Relaxed structures from a DFT study of CH3NC(CH3)NCH2 adsorbed on Co/Si-terminated CoSi(100) precovered with 6.8 SiCl per nm²

They can include metastable forms and reference structures, such as a clean host or a free molecule. Learned potentials proposed many of the starting structures, and made any amorphous part.

A slab (Cl8Co48Si56), relaxed in rev-vdW-DF2 with the first 48 atoms held:
112
Lattice="12.4992 0 0 -3.1248 9.3744 0 0 0 25" pbc="T T F"
Co 0 2.219 6
Co 6.25 2.219 6
Co 3.125 5.344 6
Co 9.374 5.344 6
Co 0 8.469 6
Co 6.25 8.469 6
Si 0.983 0 6.055
Si 7.232 0 6.055
Si 4.107 3.125 6.055
Si 10.357 3.125 6.055
Si 0.983 6.25 6.055
Si 7.232 6.25 6.055
Si 4.687 0.58 6.874
Si 10.937 0.58 6.874
Co 2.468 1.562 6.929
Co 8.718 1.562 6.929
Si 1.562 3.704 6.874
Si 7.812 3.704 6.874
Co -0.657 4.687 6.929
Co 5.593 4.687 6.929
Si -1.562 6.829 6.874
Si 4.687 6.829 6.874
Co 2.468 7.812 6.929
Co 8.718 7.812 6.929
Co 4.687 2.468 8.21
Co 10.937 2.468 8.21
Co 1.562 5.593 8.21
Co 7.812 5.593 8.21
Co -1.562 8.718 8.21
Co 4.687 8.718 8.21
Si 0.58 1.562 8.264
Si 6.829 1.562 8.264
Si 3.704 4.687 8.264
Si 9.954 4.687 8.264
Si 0.58 7.812 8.264
Si 6.829 7.812 8.264
Co 5.344 0 9.139
Co 11.594 0 9.139
Si 3.125 0.983 9.084
Si 9.374 0.983 9.084
Co 2.219 3.125 9.139
Co 8.469 3.125 9.139
Si 0 4.107 9.084
Si 6.25 4.107 9.084
Co -0.906 6.25 9.139
Co 5.344 6.25 9.139
Si 3.125 7.232 9.084
Si 9.374 7.232 9.084
Co -0.017 2.237 10.383
Co 6.275 2.203 10.414
Co 3.099 5.338 10.442
Co 9.388 5.348 10.421
Co 0.011 8.441 10.445
Co 6.248 8.471 10.422
Si 4.123 3.116 10.454
Si 10.352 3.15 10.464
Si 7.231 6.271 10.483
Si -2.134 9.331 10.487
Si 4.109 9.361 10.499
Si 0.963 6.245 10.552
Si 4.729 0.533 11.287
Si 10.918 0.572 11.293
Co 2.501 1.551 11.278
Co 8.731 1.556 11.332
Si 1.578 3.713 11.315
Si 7.816 3.695 11.282
Co 5.609 4.669 11.316
Si -1.569 6.817 11.344
Si 4.689 6.805 11.321
Co -0.605 4.67 11.381
Co 2.453 7.772 11.413
Co 8.704 7.82 11.351
Si 0.582 1.627 12.494
Co 4.77 2.433 12.581
Co 10.919 2.465 12.586
Co 7.828 5.607 12.587
Co 4.708 8.675 12.617
Si 3.731 4.654 12.655
Si 9.928 4.659 12.707
Co -1.557 8.705 12.687
Si 6.903 1.474 12.824
Si 6.842 7.882 12.83
Co 1.563 5.479 12.874
Si 0.603 7.702 12.995
Si 3.209 0.81 13.325
Co 11.642 0.109 13.512
Si 9.386 0.94 13.543
Co 8.449 3.077 13.49
Si 6.339 3.945 13.451
Co 2.193 9.319 13.528
Co 2.306 2.949 13.621
Co -1.025 6.123 13.553
Co 5.412 6.102 13.583
Si 3.184 7.2 13.608
Si 9.35 7.245 13.589
Si -0.111 4.031 13.697
Si 1.188 0.834 14.736
Si 11.629 2.047 14.848
Si 4.372 2.835 14.81
Si 2.239 4.794 15.01
Si 7.239 6.233 14.974
Si 8.4 4.239 15.443
Si 4.51 5.245 15.444
Si 10.397 5.589 15.4
Cl 5.198 0.922 15.715
Cl 7.3 7.749 16.431
Cl 1.767 0.191 16.619
Cl 10.783 2.1 16.743
Cl 1.219 4.63 16.818
Cl 7.851 3.506 17.317
Cl -1.735 6.245 17.323
Cl 4.844 5.58 17.456

A slab (Cl8Co48Si56), relaxed in rev-vdW-DF2 with the first 48 atoms held:
112
Lattice="12.4992 0 0 -3.1248 9.3744 0 0 0 25" pbc="T T F"
Co 0 2.219 6
Co 6.25 2.219 6
Co 3.125 5.344 6
Co 9.374 5.344 6
Co 0 8.469 6
Co 6.25 8.469 6
Si 0.983 0 6.055
Si 7.232 0 6.055
Si 4.107 3.125 6.055
Si 10.357 3.125 6.055
Si 0.983 6.25 6.055
Si 7.232 6.25 6.055
Si 4.687 0.58 6.874
Si 10.937 0.58 6.874
Co 2.468 1.562 6.929
Co 8.718 1.562 6.929
Si 1.562 3.704 6.874
Si 7.812 3.704 6.874
Co -0.657 4.687 6.929
Co 5.593 4.687 6.929
Si -1.562 6.829 6.874
Si 4.687 6.829 6.874
Co 2.468 7.812 6.929
Co 8.718 7.812 6.929
Co 4.687 2.468 8.21
Co 10.937 2.468 8.21
Co 1.562 5.593 8.21
Co 7.812 5.593 8.21
Co -1.562 8.718 8.21
Co 4.687 8.718 8.21
Si 0.58 1.562 8.264
Si 6.829 1.562 8.264
Si 3.704 4.687 8.264
Si 9.954 4.687 8.264
Si 0.58 7.812 8.264
Si 6.829 7.812 8.264
Co 5.344 0 9.139
Co 11.594 0 9.139
Si 3.125 0.983 9.084
Si 9.374 0.983 9.084
Co 2.219 3.125 9.139
Co 8.469 3.125 9.139
Si 0 4.107 9.084
Si 6.25 4.107 9.084
Co -0.906 6.25 9.139
Co 5.344 6.25 9.139
Si 3.125 7.232 9.084
Si 9.374 7.232 9.084
Co -0.017 2.228 10.398
Co 6.239 2.21 10.418
Co 3.111 5.324 10.422
Co 9.392 5.338 10.416
Co 0.01 8.466 10.434
Co 6.253 8.482 10.419
Si 4.1 3.095 10.487
Si 10.344 3.136 10.466
Si 0.974 6.26 10.514
Si 7.235 6.271 10.473
Si -2.13 9.351 10.522
Si 4.102 9.359 10.508
Si 4.703 0.543 11.302
Si 10.931 0.576 11.295
Si 1.568 3.711 11.298
Si 7.816 3.706 11.281
Co -0.623 4.685 11.314
Co 5.618 4.671 11.321
Si -1.556 6.822 11.321
Si 4.697 6.808 11.298
Co 8.737 7.804 11.317
Co 2.471 1.534 11.386
Co 8.71 1.557 11.379
Co 2.48 7.759 11.362
Si 0.495 1.699 12.602
Co 10.888 2.497 12.589
Si 3.726 4.691 12.611
Co 7.831 5.596 12.571
Co 4.746 8.65 12.637
Si 6.81 1.633 12.681
Co 4.681 2.463 12.68
Si 9.932 4.643 12.737
Co -1.488 8.672 12.705
Co 1.589 5.551 12.76
Si 6.881 7.894 12.771
Si 0.659 7.743 12.969
Co 11.686 0.029 13.447
Co 2.341 9.317 13.445
Si 3.312 0.798 13.543
Co 8.404 3.094 13.549
Si -0.071 4.023 13.508
Si 6.283 4.005 13.524
Co -0.959 6.111 13.502
Co 5.444 6.171 13.539
Si 9.392 7.186 13.521
Si 9.467 0.969 13.611
Co 2.178 3.063 13.61
Si 3.192 7.184 13.635
Si 1.213 0.839 14.637
Si 7.315 0.314 14.695
Si 4.15 3.111 14.879
Si 7.295 6.29 14.94
Si 2.133 4.91 14.951
Si 8.553 4.353 15.449
Si 4.425 5.492 15.379
Si 10.511 5.759 15.387
Cl 7.405 7.862 16.343
Cl 4.361 2.033 16.647
Cl 7.505 0.028 16.721
Cl 0.843 0.897 16.66
Cl 1.131 4.851 16.773
Cl -1.713 6.749 17.183
Cl 8.293 3.549 17.352
Cl 4.82 5.771 17.388

A slab (Cl8Co48Si56), relaxed in rev-vdW-DF2 with the first 48 atoms held:
112
Lattice="12.4992 0 0 -3.1248 9.3744 0 0 0 25" pbc="T T F"
Co 0 2.219 6
Co 6.25 2.219 6
Co 3.125 5.344 6
Co 9.374 5.344 6
Co 0 8.469 6
Co 6.25 8.469 6
Si 0.983 0 6.055
Si 7.232 0 6.055
Si 4.107 3.125 6.055
Si 10.357 3.125 6.055
Si 0.983 6.25 6.055
Si 7.232 6.25 6.055
Si 4.687 0.58 6.874
Si 10.937 0.58 6.874
Co 2.468 1.562 6.929
Co 8.718 1.562 6.929
Si 1.562 3.704 6.874
Si 7.812 3.704 6.874
Co -0.657 4.687 6.929
Co 5.593 4.687 6.929
Si -1.562 6.829 6.874
Si 4.687 6.829 6.874
Co 2.468 7.812 6.929
Co 8.718 7.812 6.929
Co 4.687 2.468 8.21
Co 10.937 2.468 8.21
Co 1.562 5.593 8.21
Co 7.812 5.593 8.21
Co -1.562 8.718 8.21
Co 4.687 8.718 8.21
Si 0.58 1.562 8.264
Si 6.829 1.562 8.264
Si 3.704 4.687 8.264
Si 9.954 4.687 8.264
Si 0.58 7.812 8.264
Si 6.829 7.812 8.264
Co 5.344 0 9.139
Co 11.594 0 9.139
Si 3.125 0.983 9.084
Si 9.374 0.983 9.084
Co 2.219 3.125 9.139
Co 8.469 3.125 9.139
Si 0 4.107 9.084
Si 6.25 4.107 9.084
Co -0.906 6.25 9.139
Co 5.344 6.25 9.139
Si 3.125 7.232 9.084
Si 9.374 7.232 9.084
Co 0.002 2.22 10.428
Co 6.246 2.213 10.425
Co 3.1 5.327 10.396
Co 9.357 5.34 10.413
Co 0.01 8.479 10.414
Co 6.246 8.458 10.418
Si 0.984 0.013 10.501
Si 4.111 3.078 10.479
Si 10.365 3.107 10.481
Si 0.969 6.261 10.509
Si 7.224 6.265 10.498
Si 4.104 9.373 10.514
Si 4.678 0.563 11.307
Si 10.922 0.561 11.296
Si 1.546 3.678 11.327
Si 7.834 3.713 11.288
Co -0.609 4.663 11.315
Co 5.674 4.658 11.322
Si 4.688 6.809 11.309
Si -1.571 6.853 11.266
Co 2.477 7.791 11.337
Co 8.701 7.796 11.339
Co 2.472 1.558 11.388
Co 8.71 1.559 11.354
Si 3.702 4.618 12.484
Co 11.014 2.465 12.642
Si 9.977 4.724 12.59
Co -1.513 8.726 12.594
Co 4.673 2.43 12.673
Co 1.557 5.564 12.695
Co 7.827 5.612 12.745
Co 4.779 8.693 12.682
Si 0.628 1.566 12.793
Si 6.857 1.638 12.801
Si 6.855 7.745 12.939
Si 0.597 7.798 12.912
Co -0.955 6.186 13.417
Co 2.27 9.345 13.43
Si 9.447 0.908 13.493
Si 6.305 4.025 13.495
Co 5.157 6.106 13.472
Si 3.117 7.221 13.474
Si 9.446 7.235 13.542
Co 8.472 9.301 13.461
Co 8.52 3.16 13.551
Si 0.003 4.088 13.626
Si 3.239 0.799 13.709
Co 2.181 3.214 13.741
Si 10.401 3.114 14.804
Si 4.398 3.452 14.777
Si 2.79 5.224 14.777
Si 3.971 9.232 14.757
Si 8.434 5.039 14.94
Si -1.737 5.476 15.341
Si 12.325 0.287 15.447
Si 1.745 1.689 15.402
Cl 5.085 2.558 16.525
Cl 10.836 1.938 16.609
Cl 7.266 5.265 16.649
Cl 4.846 8.954 16.604
Cl 2.249 5.863 16.668
Cl 9.272 8.448 17.128
Cl -1.169 5.671 17.321
Cl 1.963 2.238 17.405

A slab (C4Cl8Co48H8N2Si56), relaxed in rev-vdW-DF2 with the first 48 atoms held:
126
Lattice="12.4992 0 0 -3.1248 9.3744 0 0 0 25" pbc="T T F"
Co 0 2.219 6
Co 6.25 2.219 6
Co 3.125 5.344 6
Co 9.374 5.344 6
Co 0 8.469 6
Co 6.25 8.469 6
Si 0.983 0 6.055
Si 7.232 0 6.055
Si 4.107 3.125 6.055
Si 10.357 3.125 6.055
Si 0.983 6.25 6.055
Si 7.232 6.25 6.055
Si 4.687 0.58 6.874
Si 10.937 0.58 6.874
Co 2.468 1.562 6.929
Co 8.718 1.562 6.929
Si 1.562 3.704 6.874
Si 7.812 3.704 6.874
Co -0.657 4.687 6.929
Co 5.593 4.687 6.929
Si -1.562 6.829 6.874
Si 4.687 6.829 6.874
Co 2.468 7.812 6.929
Co 8.718 7.812 6.929
Co 4.687 2.468 8.21
Co 10.937 2.468 8.21
Co 1.562 5.593 8.21
Co 7.812 5.593 8.21
Co -1.562 8.718 8.21
Co 4.687 8.718 8.21
Si 0.58 1.562 8.264
Si 6.829 1.562 8.264
Si 3.704 4.687 8.264
Si 9.954 4.687 8.264
Si 0.58 7.812 8.264
Si 6.829 7.812 8.264
Co 5.344 0 9.139
Co 11.594 0 9.139
Si 3.125 0.983 9.084
Si 9.374 0.983 9.084
Co 2.219 3.125 9.139
Co 8.469 3.125 9.139
Si 0 4.107 9.084
Si 6.25 4.107 9.084
Co -0.906 6.25 9.139
Co 5.344 6.25 9.139
Si 3.125 7.232 9.084
Si 9.374 7.232 9.084
Co -0.015 2.198 10.423
Co 6.272 2.232 10.393
Co 3.121 5.326 10.429
Co 9.332 5.34 10.403
Co -0.003 8.449 10.417
Co 6.261 8.5 10.439
Si 7.245 0.041 10.515
Si 4.128 3.118 10.47
Si 10.326 3.095 10.526
Si 0.992 6.224 10.477
Si 7.204 6.274 10.487
Si -2.134 9.323 10.461
Si 4.716 0.577 11.269
Si 10.922 0.585 11.31
Co 2.524 1.558 11.317
Si 1.566 3.689 11.291
Co -0.636 4.669 11.336
Co 5.57 4.679 11.331
Si -1.579 6.819 11.29
Si 4.685 6.841 11.294
Co 2.5 7.793 11.301
Si 7.758 3.657 11.402
Co 8.727 7.799 11.365
Co 8.675 1.581 11.505
Si 0.676 1.427 12.512
Si 9.921 4.796 12.534
Co 4.764 2.43 12.583
Co 7.678 5.572 12.64
Si 0.606 7.796 12.598
Co 4.711 8.745 12.635
Co 10.947 2.463 12.722
Si 3.697 4.584 12.736
Co 1.602 5.564 12.69
Co -1.519 8.617 12.725
Si 6.823 7.853 12.876
Si 6.89 1.515 13.108
Co 11.683 0.081 13.455
Si 0.058 4.057 13.488
Co 5.22 6.193 13.507
Si 3.185 7.255 13.527
Co 2.154 9.277 13.46
Si 3.203 0.933 13.556
Co 2.134 2.971 13.628
Si 6.108 4.138 13.644
Co -0.874 6.172 13.631
Si 9.306 7.292 13.622
Si 9.531 0.837 13.653
Co 8.662 3.399 13.727
Si 0.027 1.912 14.673
Si 8.397 5.501 14.79
Si 1.153 6.386 14.838
N 7.396 2.262 14.904
Si 10.538 4.229 14.89
Si -0.957 8.057 14.979
C 6.273 3.136 15.296
N 9.052 0.782 15.444
Si 4.129 5.838 15.365
Si 1.283 8.739 15.403
H 5.374 2.545 15.527
Si 2.784 3.863 15.549
C 8.029 1.509 15.853
H 7.499 8.842 15.856
H 6.538 3.756 16.16
C 6.642 9.285 16.381
Cl 0.246 1.645 16.723
Cl 1.092 5.01 16.677
Cl 7.578 5.891 16.679
H 5.992 8.478 16.742
Cl -1.928 7.783 16.812
Cl 10.494 3.978 16.991
H 10.153 0.495 17.228
C 7.611 1.537 17.282
Cl 3.441 2.836 17.259
Cl 4.322 6.61 17.306
H 6.585 1.897 17.401
Cl 1.674 8.985 17.436
H 7.694 0.541 17.733
H 8.287 2.219 17.828

A slab (C4Cl8Co48H8N2Si56), relaxed in rev-vdW-DF2 with the first 48 atoms held:
126
Lattice="12.4992 0 0 -3.1248 9.3744 0 0 0 25" pbc="T T F"
Co 0 2.219 6
Co 6.25 2.219 6
Co 3.125 5.344 6
Co 9.374 5.344 6
Co 0 8.469 6
Co 6.25 8.469 6
Si 0.983 0 6.055
Si 7.232 0 6.055
Si 4.107 3.125 6.055
Si 10.357 3.125 6.055
Si 0.983 6.25 6.055
Si 7.232 6.25 6.055
Si 4.687 0.58 6.874
Si 10.937 0.58 6.874
Co 2.468 1.562 6.929
Co 8.718 1.562 6.929
Si 1.562 3.704 6.874
Si 7.812 3.704 6.874
Co -0.657 4.687 6.929
Co 5.593 4.687 6.929
Si -1.562 6.829 6.874
Si 4.687 6.829 6.874
Co 2.468 7.812 6.929
Co 8.718 7.812 6.929
Co 4.687 2.468 8.21
Co 10.937 2.468 8.21
Co 1.562 5.593 8.21
Co 7.812 5.593 8.21
Co -1.562 8.718 8.21
Co 4.687 8.718 8.21
Si 0.58 1.562 8.264
Si 6.829 1.562 8.264
Si 3.704 4.687 8.264
Si 9.954 4.687 8.264
Si 0.58 7.812 8.264
Si 6.829 7.812 8.264
Co 5.344 0 9.139
Co 11.594 0 9.139
Si 3.125 0.983 9.084
Si 9.374 0.983 9.084
Co 2.219 3.125 9.139
Co 8.469 3.125 9.139
Si 0 4.107 9.084
Si 6.25 4.107 9.084
Co -0.906 6.25 9.139
Co 5.344 6.25 9.139
Si 3.125 7.232 9.084
Si 9.374 7.232 9.084
Co -0.029 2.207 10.404
Co 6.287 2.256 10.412
Co 3.139 5.356 10.421
Co -0.016 8.446 10.415
Co 6.265 8.488 10.427
Si 7.246 0.047 10.485
Si 4.127 3.145 10.494
Si 10.325 3.108 10.517
Co 9.348 5.324 10.461
Si 0.974 6.238 10.48
Si 7.226 6.25 10.526
Si -2.148 9.33 10.475
Si 1.579 3.704 11.231
Si 4.711 0.569 11.276
Si 10.922 0.569 11.31
Co 2.534 1.496 11.273
Co -0.635 4.654 11.344
Si -1.581 6.78 11.323
Si 4.719 6.849 11.278
Co 2.454 7.811 11.261
Co 8.705 1.568 11.441
Si 7.793 3.683 11.42
Co 5.609 4.707 11.387
Co 8.7 7.795 11.381
Si 0.64 1.541 12.53
Co 4.753 2.428 12.561
Co 1.609 5.571 12.64
Co -1.535 8.647 12.646
Co 4.721 8.753 12.578
Co 10.956 2.416 12.725
Si 10.011 4.616 12.731
Si 0.573 7.835 12.722
Co 7.771 5.589 12.785
Si 3.735 4.639 12.863
Si 6.83 7.849 12.918
Si 6.84 1.515 13.007
Co 2.267 2.997 13.29
Si 3.157 7.171 13.287
Co 11.687 0.064 13.546
Si 0.115 3.946 13.475
Co 2.175 9.235 13.506
Si 3.224 0.912 13.562
Co 8.498 3.169 13.639
Co -0.796 6.103 13.581
Co 5.221 6.264 13.557
Si 9.344 7.227 13.577
Si 9.45 0.847 13.686
Si 6.077 4.162 13.699
Si 1.064 0.007 14.814
Si 11.829 1.941 14.906
Si 8.485 5.184 14.92
Si 1.059 6.223 14.869
N 7.321 2.259 14.975
Si 1.751 2.32 15.281
C 6.169 3.113 15.325
N 8.86 0.633 15.449
Si -1.859 5.746 15.421
H 5.249 2.527 15.49
Si 4.354 6.701 15.521
Si 2.303 8.136 15.494
H 7.059 8.423 15.783
C 7.864 1.409 15.873
H 6.37 3.722 16.214
C 6.309 9.002 16.335
Cl 1.363 4.823 16.446
Cl 7.547 5.737 16.728
H 5.531 8.312 16.712
Cl -2.103 8.499 16.712
Cl 11.014 2.319 16.807
Cl 2.722 2.095 17.123
H 9.925 0.084 17.204
C 7.394 1.415 17.288
H 6.324 1.639 17.353
Cl 4.372 5.685 17.359
Cl -1.553 5.529 17.463
Cl 1.733 8.56 17.483
H 7.588 0.47 17.805
H 7.942 2.217 17.817

A slab (C4Cl8Co48H8N2Si56), relaxed in rev-vdW-DF2 with the first 48 atoms held:
126
Lattice="12.4992 0 0 -3.1248 9.3744 0 0 0 25" pbc="T T F"
Co 0 2.219 6
Co 6.25 2.219 6
Co 3.125 5.344 6
Co 9.374 5.344 6
Co 0 8.469 6
Co 6.25 8.469 6
Si 0.983 0 6.055
Si 7.232 0 6.055
Si 4.107 3.125 6.055
Si 10.357 3.125 6.055
Si 0.983 6.25 6.055
Si 7.232 6.25 6.055
Si 4.687 0.58 6.874
Si 10.937 0.58 6.874
Co 2.468 1.562 6.929
Co 8.718 1.562 6.929
Si 1.562 3.704 6.874
Si 7.812 3.704 6.874
Co -0.657 4.687 6.929
Co 5.593 4.687 6.929
Si -1.562 6.829 6.874
Si 4.687 6.829 6.874
Co 2.468 7.812 6.929
Co 8.718 7.812 6.929
Co 4.687 2.468 8.21
Co 10.937 2.468 8.21
Co 1.562 5.593 8.21
Co 7.812 5.593 8.21
Co -1.562 8.718 8.21
Co 4.687 8.718 8.21
Si 0.58 1.562 8.264
Si 6.829 1.562 8.264
Si 3.704 4.687 8.264
Si 9.954 4.687 8.264
Si 0.58 7.812 8.264
Si 6.829 7.812 8.264
Co 5.344 0 9.139
Co 11.594 0 9.139
Si 3.125 0.983 9.084
Si 9.374 0.983 9.084
Co 2.219 3.125 9.139
Co 8.469 3.125 9.139
Si 0 4.107 9.084
Si 6.25 4.107 9.084
Co -0.906 6.25 9.139
Co 5.344 6.25 9.139
Si 3.125 7.232 9.084
Si 9.374 7.232 9.084
Co -0.026 2.206 10.403
Co 6.283 2.249 10.422
Co 3.141 5.358 10.421
Co -0.02 8.444 10.416
Co 6.267 8.482 10.426
Si 7.249 0.034 10.477
Si 10.332 3.109 10.511
Si 4.123 3.151 10.491
Co 9.348 5.327 10.459
Si 0.972 6.238 10.482
Si 7.225 6.251 10.533
Si -2.151 9.327 10.479
Si 1.578 3.706 11.231
Si 4.699 0.567 11.272
Si 10.918 0.567 11.318
Co 2.528 1.495 11.273
Co -0.636 4.652 11.348
Si -1.582 6.778 11.331
Si 4.725 6.842 11.285
Co 2.454 7.809 11.262
Co 8.726 1.565 11.404
Si 7.801 3.687 11.402
Co 5.611 4.705 11.391
Co 8.698 7.795 11.393
Si 0.634 1.541 12.532
Co 4.731 2.438 12.554
Co 1.615 5.573 12.639
Co 4.724 8.75 12.571
Co 10.955 2.42 12.726
Si 9.998 4.596 12.736
Si 0.576 7.842 12.725
Co -1.537 8.65 12.655
Si 6.824 1.525 12.838
Co 7.772 5.569 12.787
Si 3.741 4.639 12.879
Si 6.829 7.858 12.939
Co 2.265 2.998 13.288
Si 3.164 7.174 13.289
Si 0.118 3.946 13.479
Co 2.188 9.251 13.499
Co 11.676 0.069 13.551
Si 3.223 0.914 13.564
Co 8.444 3.121 13.645
Co -0.791 6.1 13.575
Co 5.227 6.252 13.567
Si 9.34 7.231 13.592
Si 9.413 0.884 13.73
Si 6.082 4.111 13.726
Si 1.053 0.01 14.824
Si 11.827 1.942 14.912
Si 8.474 5.192 14.913
Si 1.062 6.229 14.865
N 7.464 2.44 15.186
Si 1.756 2.319 15.28
C 6.188 3.138 15.409
Si -1.864 5.723 15.403
N 8.883 0.668 15.491
H 5.345 2.432 15.499
Si 4.356 6.715 15.53
Si 2.303 8.15 15.487
H 7.109 8.477 15.816
C 7.904 1.464 15.97
H 6.201 3.791 16.29
Cl 1.374 4.841 16.446
C 6.316 9.013 16.352
Cl 7.553 5.73 16.724
H 5.543 8.282 16.664
Cl -2.123 8.529 16.73
Cl 11.051 2.316 16.828
Cl 2.731 2.115 17.119
H 9.874 0.062 17.27
C 7.417 1.324 17.376
Cl -1.556 5.541 17.445
Cl 4.375 5.744 17.393
H 6.448 1.814 17.513
Cl 1.674 8.564 17.458
H 7.328 0.282 17.699
H 8.153 1.823 18.031

A slab (C4Cl8Co48H8N2Si56), relaxed in rev-vdW-DF2 with the first 48 atoms held:
126
Lattice="12.4992 0 0 -3.1248 9.3744 0 0 0 25" pbc="T T F"
Co 0 2.219 6
Co 6.25 2.219 6
Co 3.125 5.344 6
Co 9.374 5.344 6
Co 0 8.469 6
Co 6.25 8.469 6
Si 0.983 0 6.055
Si 7.232 0 6.055
Si 4.107 3.125 6.055
Si 10.357 3.125 6.055
Si 0.983 6.25 6.055
Si 7.232 6.25 6.055
Si 4.687 0.58 6.874
Si 10.937 0.58 6.874
Co 2.468 1.562 6.929
Co 8.718 1.562 6.929
Si 1.562 3.704 6.874
Si 7.812 3.704 6.874
Co -0.657 4.687 6.929
Co 5.593 4.687 6.929
Si -1.562 6.829 6.874
Si 4.687 6.829 6.874
Co 2.468 7.812 6.929
Co 8.718 7.812 6.929
Co 4.687 2.468 8.21
Co 10.937 2.468 8.21
Co 1.562 5.593 8.21
Co 7.812 5.593 8.21
Co -1.562 8.718 8.21
Co 4.687 8.718 8.21
Si 0.58 1.562 8.264
Si 6.829 1.562 8.264
Si 3.704 4.687 8.264
Si 9.954 4.687 8.264
Si 0.58 7.812 8.264
Si 6.829 7.812 8.264
Co 5.344 0 9.139
Co 11.594 0 9.139
Si 3.125 0.983 9.084
Si 9.374 0.983 9.084
Co 2.219 3.125 9.139
Co 8.469 3.125 9.139
Si 0 4.107 9.084
Si 6.25 4.107 9.084
Co -0.906 6.25 9.139
Co 5.344 6.25 9.139
Si 3.125 7.232 9.084
Si 9.374 7.232 9.084
Co 6.271 2.222 10.412
Co 3.123 5.332 10.42
Co -0.031 8.448 10.424
Co 6.266 8.467 10.429
Si 7.242 0.003 10.463
Co -0.007 2.221 10.453
Si 4.117 3.125 10.458
Si 10.354 3.119 10.499
Co 9.354 5.334 10.461
Si 0.981 6.233 10.477
Si 7.225 6.247 10.513
Si -2.161 9.367 10.51
Si 4.672 0.564 11.258
Si 10.938 0.595 11.29
Co 2.461 1.548 11.336
Co 8.74 1.563 11.341
Si 1.569 3.7 11.287
Si 7.81 3.68 11.346
Co 5.632 4.66 11.333
Si -1.593 6.814 11.329
Si 4.7 6.802 11.285
Co 2.497 7.786 11.294
Co -0.649 4.694 11.37
Co 8.73 7.789 11.372
Co 4.708 2.443 12.54
Si 0.611 7.821 12.614
Co 4.673 8.703 12.577
Si 6.813 1.532 12.739
Si 3.727 4.617 12.695
Si 9.984 4.63 12.722
Co 1.608 5.601 12.657
Si 0.668 1.5 12.839
Co 10.962 2.47 12.768
Co 7.76 5.52 12.756
Co -1.559 8.635 12.761
Si 6.801 7.785 12.855
Co 11.55 0.029 13.421
Co 2.186 9.28 13.447
Si 9.282 0.782 13.48
Si 3.209 0.985 13.549
Co 2.236 3.053 13.496
Si 0.103 3.981 13.467
Co 5.261 6.123 13.5
Si 3.223 7.221 13.512
Co 8.453 3.063 13.58
Si 9.224 7.293 13.637
Si 6.134 3.98 13.7
Co -0.755 6.196 13.737
Si 11.064 1.63 14.877
Si 8.387 5.317 14.878
Si 1.27 6.385 14.87
Si -0.972 8.333 14.933
N 7.698 2.505 15.245
Si 4.156 5.73 15.347
C 6.349 3.063 15.442
Si 10.565 5.55 15.428
Si 1.325 8.715 15.405
N 9.365 0.934 15.536
H 5.626 2.234 15.502
Si 2.771 3.766 15.492
H 7.323 8.522 15.776
C 8.267 1.668 16.058
H 6.263 3.674 16.348
H 5.631 8.434 16.346
C 6.526 9.063 16.299
Cl -2.134 8.685 16.642
Cl -0.632 2.303 16.669
Cl 1.236 4.953 16.704
Cl 7.408 5.783 16.683
Cl 3.365 2.599 17.129
Cl 4.257 6.517 17.301
H 6.879 9.299 17.313
Cl 1.738 8.995 17.435
C 7.832 1.456 17.469
Cl -1.74 5.495 17.501
H 7.492 0.427 17.648
H 7.013 2.138 17.725
H 8.684 1.651 18.141
